Relaxed crystal structures

HgFeF5 (Immm), relaxed in r2SCAN+U:
{"group": "Immm", "cell": {"a": 3.889, "b": 6.701, "c": 8.138}, "sites": [["Hg", "2a", 0, 0, 0], ["Fe", "2c", 0.5, 0.5, 0], ["F", "2d", 0.5, 0, 0.5], ["F", "4h", 0, 0.2888, 0.5], ["F", "4i", 0, 0, 0.2647]]}

CoFeF6 (P21/c), relaxed in HSE06:
{"group": "P2_1/c", "cell": {"a": 7.562, "b": 5.288, "c": 5.386, "beta": 90.85}, "sites": [["Fe", "2a", 0, 0, 0], ["Co", "2b", 0.5, 0, 0], ["F", "4e", 0.0328, 0.2107, 0.2885], ["F", "4e", 0.4679, 0.2566, 0.2265], ["F", "4e", 0.2505, -0.0652, -0.0038]]}

NiFeF6 (R32), relaxed in r2SCAN+U:
{"group": "R32", "cell": {"a": 4.948, "c": 26.439}, "sites": [["Fe", "6c", 0, 0, 0.3768], ["Ni", "6c", 0, 0, 0.1264], ["F", "9d", 0.3778, 0, 0], ["F", "9e", 0.3814, 0, 0.5], ["F", "18f", 0.6269, 0.0063, 0.248]]}

Co3Fe2F15 (C2/c), relaxed in r2SCAN+U:
{"group": "C2/c", "cell": {"a": 37.555, "b": 5.027, "c": 5.344, "beta": 102.11}, "sites": [["Co", "4c", 0.25, 0.25, 0], ["Co", "8f", 0.3498, 0.2499, 0.1036], ["Fe", "8f", 0.4498, 0.2501, 0.2031], ["F", "8f", 0.2389, 0.5418, 0.1826], ["F", "8f", 0.2999, 0.3602, 0.0517], ["F", "8f", 0.3609, 0.4589, 0.4209], ["F", "8f", 0.3387, 0.0416, 0.7861], ["F", "8f", 0.3997, 0.1377, 0.1556], ["F", "8f", 0.4384, 0.5612, 0.382], ["F", "8f", 0.4614, 0.9393, 0.0239], ["F", "4e", 0, 0.8645, 0.25]]}

CoFeF6 (P-1), relaxed in r2SCAN+U:
{"group": "P-1", "cell": {"a": 7.342, "b": 7.349, "c": 7.533, "alpha": 89.58, "beta": 89.6, "gamma": 60.15}, "sites": [["Co", "1a", 0, 0, 0], ["Co", "1c", 0, 0.5, 0], ["Co", "1d", 0.5, 0, 0], ["Fe", "1b", 0, 0, 0.5], ["Fe", "1f", 0.5, 0, 0.5], ["Fe", "1g", 0, 0.5, 0.5], ["F", "2i", 0.0187, 0.4442, 0.754], ["F", "2i", 0.0286, 0.031, 0.7496], ["F", "2i", 0.0824, 0.7045, 0.9653], ["F", "2i", 0.0818, 0.7079, 0.5385], ["F", "2i", 0.2799, 0.9257, 0.0377], ["F", "2i", 0.2894, 0.2911, 0.4707], ["F", "2i", 0.2896, 0.9209, 0.4633], ["F", "2i", 0.2962, 0.28, 0.0273], ["F", "2i", 0.4438, 0.0214, 0.7502]]}
